Relaxed surfaces of Ca2TiRuO6 (P21/c)

Miller indices refer to the conventional cell with roughly a = 5.4 Å, b = 5.5 Å, c = 9.4 Å, beta = 125.0°. A slab's termination, or an adsorbate's site, needn't be the most stable one. Unless it was free, the lattice is the bulk crystal's, which may come from another functional.

A (001) slab (4 Ca, 12 O, 2 Ru and 2 Ti atoms, net moment 3.7 μB), relaxed in RPBE with the first 10 atoms held:
20
Lattice="5.4583 0 0 0 5.5688 0 0 0 21.191" pbc="T T F"
O 1.617 1.172 9.142
O 1.141 3.936 9.148
Ru 0.007 0 9.468
Ti 2.736 2.784 9.468
O 4.331 1.632 9.787
O 3.855 4.396 9.793
Ca 2.793 0.259 11.414
O 2.306 2.672 11.397
Ca 5.414 3.044 11.409
O 0.444 5.457 11.425
O 5.09 0.153 7.508
O 3.147 2.949 7.593
Ca 5.373 2.473 7.78
Ca 2.852 5.276 7.784
O 4.207 1.501 13.035
O 3.97 4.3 13.045
Ti 0.085 0.083 13.237
Ru 2.672 2.843 13.28
O 1.463 1.287 13.578
O 1.235 4.079 13.607

A (001) slab (4 Ca, 12 O, 2 Ru and 2 Ti atoms, net moment 3.8 μB), relaxed in RPBE with the first 10 atoms held:
20
Lattice="5.4583 0 0 0 5.5688 0 0 0 21.191" pbc="T T F"
O 5.09 0.152 6.258
O 3.147 2.949 6.345
Ca 5.373 2.473 6.532
Ca 2.852 5.276 6.536
O 1.617 1.172 7.892
O 1.141 3.936 7.898
Ru 0.007 0 8.218
Ti 2.736 2.784 8.218
O 4.331 1.632 8.537
O 3.855 4.396 8.543
O 2.31 2.699 10.202
O 0.413 5.487 10.188
Ca 2.805 0.162 10.367
Ca 5.385 2.935 10.395
O 4.173 1.465 11.875
O 4.004 4.277 11.882
Ti 0.084 0.034 12.025
Ru 2.671 2.812 12.091
O 1.425 1.305 12.356
O 1.25 4.112 12.372

A (001) slab with Cl added as an adsorbate (4 Ca, 1 Cl, 12 O, 2 Ru and 2 Ti atoms, net moment 4.8 μB), relaxed in RPBE with the first 10 atoms held:
21
Lattice="5.4583 0 0 0 5.5688 0 0 0 21.191" pbc="T T F"
O 1.241 4.083 6.333
O 1.46 1.291 6.362
Ti 0.083 0.082 6.704
Ru 2.673 2.841 6.66
O 4.205 1.498 6.905
O 3.975 4.297 6.895
Ca 2.793 0.259 8.527
O 2.306 2.672 8.543
Ca 5.414 3.044 8.532
O 0.444 5.457 8.516
O 4.317 1.619 10.072
O 3.879 4.413 10.122
Ru 5.434 0.023 10.574
Ti 2.815 2.765 10.654
O 1.609 1.192 10.947
O 1.154 3.969 10.916
O 4.932 0.234 12.363
O 3.317 2.931 12.357
Ca 2.664 5.196 12.544
Ca 0.097 2.568 12.553
Cl 1.174 4.075 14.545

A (001) slab (4 Ca, 12 O, 2 Ru and 2 Ti atoms, net moment 3.8 μB), relaxed in RPBE with the first 10 atoms held:
20
Lattice="5.4583 0 0 0 5.5688 0 0 0 21.191" pbc="T T F"
O 1.241 4.083 6.333
O 1.46 1.291 6.362
Ti 0.083 0.082 6.704
Ru 2.673 2.841 6.66
O 4.205 1.498 6.905
O 3.975 4.297 6.895
Ca 2.793 0.259 8.527
O 2.306 2.672 8.543
Ca 5.414 3.044 8.532
O 0.444 5.457 8.516
O 4.373 1.672 10.231
O 3.841 4.433 10.202
Ru 0.044 5.558 10.531
Ti 2.75 2.768 10.618
O 1.676 1.161 10.822
O 1.156 3.908 10.818
Ca 5.407 2.463 12.218
Ca 2.908 5.3 12.204
O 3.16 2.943 12.448
O 5.15 0.148 12.505
